Relaxed structures: Pna21 ZnGeN2(010) on P31c Si3N4(10-10)

3 cells of ZnGeN2(010) on 2 of Si3N4(10-10), with [100] along [0001]; the film is strained by +3.2% and −0.4% in the plane and −0.9% along its normal. The learned potential PET-MAD placed the film on the substrate, for up to three pairs of terminations. DFT then relaxed up to 6 Å on each side of the interface, with the rest of the substrate held and the rest of the film rigid, and the same atoms of each slab alone.

The interface (36 Ge, 168 N, 72 Si and 36 Zn atoms), relaxed in r2SCAN+rVV10:
312
Lattice="5.6136 0 0 0 15.4883 0 0 0 51.2" pbc="T T F"
Si 5.57 0.753 6.52
Si 5.57 8.497 6.52
N 1.598 1.053 6.662
N 1.598 8.797 6.662
N 2.188 3.832 6.797
N 2.188 11.576 6.797
N 4.275 1.631 6.992
N 0.08 6.882 7.011
N 4.275 9.376 6.992
N 0.08 14.626 7.011
Si 2.639 2.337 7.144
Si 2.639 10.081 7.144
N 2.951 6.314 7.369
N 2.951 14.058 7.369
Si 1.681 7.311 7.622
Si 1.681 15.055 7.622
Si 2.659 4.718 8.112
Si 4.455 6.425 8.131
Si 2.659 12.462 8.112
Si 4.455 14.169 8.131
Si 4.406 1.581 8.81
N 4.346 4.861 8.807
Si 4.406 9.325 8.81
N 4.346 12.605 8.807
N 2.893 2.305 8.961
N 2.893 10.049 8.961
N 0.167 2.429 9.299
N 1.585 7.73 9.292
N 4.462 7.704 9.306
N 0.167 10.174 9.299
N 4.462 15.448 9.306
N 1.585 15.474 9.292
N 1.467 4.974 9.425
N 1.467 12.718 9.425
Si 5.582 4.106 9.737
Si 5.582 11.85 9.737
Si 1.6 1.611 9.823
Si 1.6 9.356 9.823
Si 1.617 6.413 10.376
Si 1.617 14.157 10.376
Si 4.442 7.4 10.978
Si 4.442 15.145 10.978
N 0.223 6.506 11.397
N 3.018 6.502 11.374
N 0.223 14.25 11.397
N 3.018 14.246 11.374
N 1.53 1.687 11.544
N 5.298 3.872 11.469
N 1.53 9.431 11.544
N 5.298 11.616 11.469
N 4.337 1.158 11.85
N 4.337 8.902 11.85
Si 5.612 2.301 12.12
Si 5.612 10.045 12.12
Si 5.612 5.221 12.504
Si 5.612 12.966 12.504
Si 2.806 1.349 12.67
Si 2.806 9.093 12.67
Si 2.806 6.173 13.054
Si 2.806 13.917 13.054
N 1.53 5.03 13.324
N 1.53 12.774 13.324
N 4.337 5.559 13.629
N 4.337 13.303 13.629
N 2.491 0 13.705
N 2.491 7.744 13.705
N 3.025 2.628 13.827
N 0.218 2.664 13.806
N 0.218 10.409 13.806
N 3.025 10.372 13.827
Si 1.64 3.558 14.241
Si 1.64 11.303 14.241
Si 4.447 2.557 14.819
Si 4.447 10.301 14.819
Si 2.806 0.222 15.391
Si 4.447 5.501 15.362
Si 2.806 7.966 15.391
Si 4.447 13.245 15.362
N 4.337 1.028 15.635
N 4.337 8.772 15.635
N 1.644 3.872 15.94
N 4.45 3.872 15.94
N 3.025 6.324 15.919
N 1.644 11.616 15.94
N 4.45 11.616 15.94
N 3.025 14.068 15.919
N 0.218 6.324 15.961
N 0.218 14.068 15.961
N 1.53 1.028 16.245
N 1.53 8.772 16.245
Si 5.612 0.222 16.49
Si 1.64 5.501 16.518
Si 5.612 7.966 16.49
Si 1.64 13.245 16.518
Si 1.64 2.557 17.062
Si 1.64 10.301 17.062
Si 4.447 3.558 17.64
Si 4.447 11.303 17.64
N 0.218 2.628 18.053
N 3.025 2.664 18.074
N 0.218 10.372 18.053
N 3.025 10.409 18.074
N 5.298 0 18.176
N 5.298 7.744 18.176
N 1.53 5.559 18.251
N 1.53 13.303 18.251
N 4.337 5.03 18.556
N 4.337 12.774 18.556
Si 5.612 6.173 18.827
Si 5.612 13.917 18.827
Si 5.612 1.349 19.211
Si 5.612 9.093 19.211
Si 2.806 5.221 19.376
Si 2.806 12.966 19.376
Si 2.806 2.301 19.76
Si 2.806 10.045 19.76
N 1.53 1.158 20.031
N 1.53 8.902 20.031
N 4.32 9.406 20.301
N 4.355 1.712 20.362
N 2.475 11.628 20.393
N 2.52 3.88 20.461
N 0.22 6.504 20.519
N 0.229 14.268 20.499
N 3.031 14.266 20.498
N 3.041 6.474 20.554
Si 1.646 7.402 20.94
Si 1.642 15.171 20.929
Si 4.446 14.209 21.484
Si 4.462 6.4 21.565
Si 4.405 9.366 22.024
Si 4.483 1.688 22.113
Si 2.778 11.868 22.07
Si 2.827 4.119 22.184
N 4.287 12.712 22.337
N 4.367 4.916 22.499
N 2.993 10.215 22.522
N 0.159 10.267 22.526
N 4.527 0.018 22.614
N 4.408 7.747 22.631
N 1.615 7.755 22.616
N 1.649 15.461 22.615
N 3.025 2.452 22.675
N 0.207 2.517 22.844
Si 1.569 9.418 23.016
N 1.489 12.624 22.965
N 1.62 4.948 23.148
Si 1.64 1.6 23.216
Si 5.534 11.869 23.203
Si 0.048 4.212 23.514
Si 1.665 14.129 23.765
Si 1.567 6.546 23.901
Si 4.461 7.441 24.35
Si 4.558 15.044 24.27
N 0.11 6.444 24.729
N 1.492 9.584 24.718
N 3.046 14.362 24.718
N 5.041 11.661 24.825
N 0.344 14.306 24.89
N 1.544 1.393 24.952
N 2.832 7.118 25.044
N 4.363 9.028 25.049
N 5.453 3.715 25.187
N 4.314 0.933 25.322
Si 5.593 10.178 25.337
Si 0.004 2.027 25.548
Si 2.731 0.323 25.615
Si 2.768 8.885 25.571
Ge 0.533 14.149 26.807
Ge 0.423 4.127 26.973
Zn 2.352 6.497 26.997
Zn 2.456 11.643 27.144
N 0.717 12.399 27.129
N 0.286 2.278 27.214
N 2.191 4.575 27.185
N 2.524 9.631 27.179
N 2.188 15.183 27.173
N 0.662 7.436 27.32
Ge 0.538 9.213 27.357
Zn 1.972 1.642 27.67
N 5.102 14.885 28.287
N 5.014 4.658 28.476
Ge 3.321 14.402 28.546
Ge 3.233 4.111 28.611
Zn 5.07 1.407 28.711
Zn 5.202 6.624 28.679
Zn 5.266 11.84 28.672
N 3.322 12.539 28.714
N 3.296 7.304 28.78
Ge 3.424 9.138 28.758
N 5.146 9.822 28.802
N 3.268 2.243 28.898
N 2.53 15.093 30.105
Zn 0.509 4.069 30.167
N 2.464 4.753 30.191
N 2.51 9.946 30.152
Ge 2.479 11.813 30.242
Zn 0.563 14.397 30.163
Ge 2.449 6.606 30.276
Zn 0.629 9.173 30.343
Ge 2.437 1.471 30.362
N 0.626 1.991 30.364
N 0.666 7.168 30.392
N 0.693 12.379 30.372
N 3.483 12.338 31.733
N 3.462 2.01 31.807
Ge 5.256 6.617 31.846
N 3.463 7.178 31.758
Ge 5.282 11.787 31.827
Zn 3.368 14.367 31.836
Ge 5.252 1.457 31.857
Zn 3.365 4.065 31.852
N 5.307 4.758 31.933
Zn 3.376 9.218 31.862
N 5.307 9.921 31.933
N 5.307 15.084 31.933
N 0.463 2.176 33.342
N 0.463 7.339 33.342
N 0.463 12.501 33.342
Zn 2.401 1.463 33.423
Ge 0.506 4.039 33.44
Zn 2.401 6.626 33.423
Ge 0.506 9.202 33.44
Zn 2.401 11.788 33.423
Ge 0.506 14.365 33.44
N 2.305 4.588 33.53
N 2.305 9.751 33.53
N 2.305 14.913 33.53
N 5.111 4.588 34.927
N 5.111 9.75 34.927
N 5.111 14.913 34.927
Zn 5.207 1.463 35.033
Ge 3.314 4.039 35.017
Zn 5.207 6.626 35.033
Ge 3.314 9.202 35.017
Zn 5.207 11.789 35.033
Ge 3.314 14.365 35.017
N 3.27 2.175 35.113
N 3.27 7.338 35.113
N 3.27 12.501 35.113
N 2.5 4.758 36.525
N 2.5 9.92 36.525
N 2.5 15.083 36.525
Ge 2.454 1.461 36.621
Zn 0.562 4.051 36.603
Ge 2.454 6.624 36.621
Zn 0.562 9.214 36.603
Ge 2.454 11.787 36.621
Zn 0.562 14.376 36.603
N 0.653 2.009 36.708
N 0.653 7.172 36.708
N 0.653 12.334 36.708
N 3.461 2.01 38.108
N 3.461 7.173 38.108
N 3.461 12.335 38.108
Ge 5.261 1.461 38.196
Zn 3.369 4.052 38.216
Ge 5.261 6.624 38.196
Zn 3.369 9.214 38.216
Ge 5.261 11.787 38.196
Zn 3.369 14.377 38.216
N 5.307 4.758 38.294
N 5.307 9.921 38.294
N 5.307 15.084 38.294
N 0.463 2.176 39.703
N 0.463 7.339 39.703
N 0.463 12.501 39.703
Zn 2.401 1.463 39.784
Ge 0.506 4.039 39.802
Zn 2.401 6.626 39.784
Ge 0.506 9.202 39.802
Zn 2.401 11.788 39.784
Ge 0.506 14.365 39.802
N 2.305 4.588 39.892
N 2.305 9.751 39.892
N 2.305 14.913 39.892
Zn 5.19 1.456 41.349
N 5.124 4.58 41.298
Zn 5.19 6.619 41.349
N 5.124 9.743 41.298
Zn 5.19 11.782 41.349
N 5.124 14.906 41.298
Ge 3.32 4.032 41.359
Ge 3.32 9.194 41.359
Ge 3.32 14.357 41.359
N 3.259 2.166 41.468
N 3.259 7.329 41.468
N 3.259 12.492 41.468
N 2.522 4.746 42.891
N 2.522 9.909 42.891
N 2.522 15.072 42.891
Ge 2.456 1.444 42.999
Zn 0.621 4.038 43.042
Ge 2.456 6.607 42.999
Zn 0.621 9.201 43.042
Ge 2.456 11.77 42.999
Zn 0.621 14.363 43.042
N 0.681 2.031 43.099
N 0.681 7.194 43.099
N 0.681 12.356 43.099
Ge 5.11 1.249 44.267
Ge 5.11 6.411 44.267
Ge 5.11 11.574 44.267
N 3.486 2.027 44.428
Zn 3.647 3.933 44.361
N 3.486 7.19 44.428
Zn 3.647 9.096 44.361
N 3.486 12.353 44.428
Zn 3.647 14.259 44.361
N 5.349 4.741 44.68
N 5.349 9.904 44.68
N 5.349 15.067 44.68

The strained slab of Pna21 ZnGeN2(010) alone (36 Ge, 72 N and 36 Zn atoms), relaxed in r2SCAN+rVV10:
144
Lattice="5.6136 0 0 0 15.4883 0 0 0 30.72" pbc="T T F"
N 0.434 2.154 6.504
N 0.434 7.317 6.505
N 0.434 12.48 6.505
Zn 2.154 1.363 6.805
N 2.292 4.609 6.766
Zn 2.154 6.525 6.805
N 2.292 9.772 6.766
Zn 2.154 11.688 6.804
N 2.292 14.935 6.766
Ge 0.663 3.833 6.9
Ge 0.663 8.995 6.9
Ge 0.663 14.158 6.9
Zn 5.158 1.456 8.131
N 5.098 4.609 8.094
Zn 5.158 6.619 8.131
N 5.098 9.772 8.094
Zn 5.158 11.782 8.131
N 5.098 14.935 8.094
Ge 3.322 4.027 8.187
Ge 3.322 9.19 8.187
Ge 3.322 14.353 8.187
N 3.264 2.168 8.302
N 3.264 7.331 8.302
N 3.264 12.493 8.302
N 2.519 4.748 9.723
N 2.519 9.911 9.723
N 2.519 15.074 9.723
Ge 2.457 1.451 9.821
Zn 0.588 4.043 9.821
Ge 2.457 6.614 9.821
Zn 0.588 9.205 9.821
Ge 2.457 11.777 9.821
Zn 0.588 14.368 9.821
N 0.656 2.003 9.885
N 0.656 7.166 9.885
N 0.656 12.329 9.886
N 3.471 2.007 11.297
N 3.471 7.17 11.297
N 3.471 12.332 11.297
Ge 5.268 1.46 11.369
Zn 3.379 4.043 11.402
Ge 5.268 6.623 11.369
Zn 3.379 9.206 11.402
Ge 5.268 11.786 11.369
Zn 3.379 14.369 11.402
N 5.312 4.757 11.473
N 5.312 9.92 11.473
N 5.312 15.083 11.473
N 0.468 2.175 12.882
N 0.468 7.338 12.882
N 0.468 12.501 12.882
Zn 2.406 1.462 12.963
Ge 0.512 4.038 12.98
Zn 2.406 6.625 12.963
Ge 0.512 9.201 12.98
Zn 2.406 11.788 12.963
Ge 0.512 14.364 12.98
N 2.31 4.587 13.07
N 2.31 9.75 13.07
N 2.31 14.912 13.07
N 5.117 4.587 14.467
N 5.117 9.749 14.467
N 5.117 14.912 14.467
Zn 5.212 1.462 14.573
Ge 3.319 4.038 14.557
Zn 5.212 6.625 14.573
Ge 3.319 9.201 14.557
Zn 5.212 11.788 14.573
Ge 3.319 14.364 14.557
N 3.275 2.174 14.653
N 3.275 7.337 14.653
N 3.275 12.5 14.653
Zn 0.568 4.05 16.143
N 2.506 4.757 16.064
Zn 0.568 9.213 16.143
N 2.506 9.919 16.064
Zn 0.568 14.376 16.143
N 2.506 15.082 16.064
Ge 2.46 1.461 16.161
N 0.659 2.008 16.247
Ge 2.46 6.623 16.161
N 0.659 7.171 16.247
Ge 2.46 11.786 16.161
N 0.659 12.333 16.247
N 3.466 2.009 17.648
N 3.466 7.172 17.648
N 3.466 12.335 17.648
Ge 5.267 1.46 17.735
Ge 5.267 6.623 17.735
Ge 5.267 11.786 17.735
Zn 3.374 4.051 17.756
N 5.312 4.757 17.834
Zn 3.374 9.214 17.756
N 5.312 9.92 17.834
Zn 3.374 14.376 17.756
N 5.312 15.083 17.834
N 0.468 2.175 19.243
N 0.468 7.338 19.243
N 0.468 12.501 19.243
Zn 2.406 1.462 19.324
Ge 0.512 4.038 19.342
Zn 2.406 6.625 19.324
Ge 0.512 9.201 19.342
Zn 2.406 11.788 19.324
Ge 0.512 14.364 19.342
N 2.31 4.587 19.431
N 2.31 9.75 19.431
N 2.31 14.912 19.431
N 5.129 4.579 20.837
N 5.129 9.742 20.837
N 5.129 14.905 20.837
Zn 5.196 1.455 20.889
Ge 3.325 4.031 20.899
Zn 5.196 6.618 20.889
Ge 3.325 9.194 20.899
Zn 5.196 11.781 20.889
Ge 3.325 14.356 20.899
N 3.264 2.165 21.008
N 3.264 7.328 21.008
N 3.264 12.491 21.008
N 2.527 4.745 22.431
N 2.527 9.908 22.431
N 2.527 15.071 22.431
Ge 2.461 1.443 22.538
Ge 2.461 6.606 22.538
Ge 2.461 11.769 22.538
N 0.686 2.03 22.639
Zn 0.627 4.037 22.581
N 0.686 7.193 22.639
Zn 0.627 9.2 22.581
N 0.686 12.356 22.639
Zn 0.627 14.363 22.581
Ge 5.115 1.248 23.807
Ge 5.115 6.41 23.807
Ge 5.115 11.573 23.807
Zn 3.652 3.933 23.901
Zn 3.652 9.095 23.901
Zn 3.652 14.258 23.901
N 3.492 2.026 23.967
N 3.492 7.189 23.967
N 3.492 12.352 23.967
N 5.354 4.74 24.22
N 5.354 9.903 24.22
N 5.354 15.066 24.22
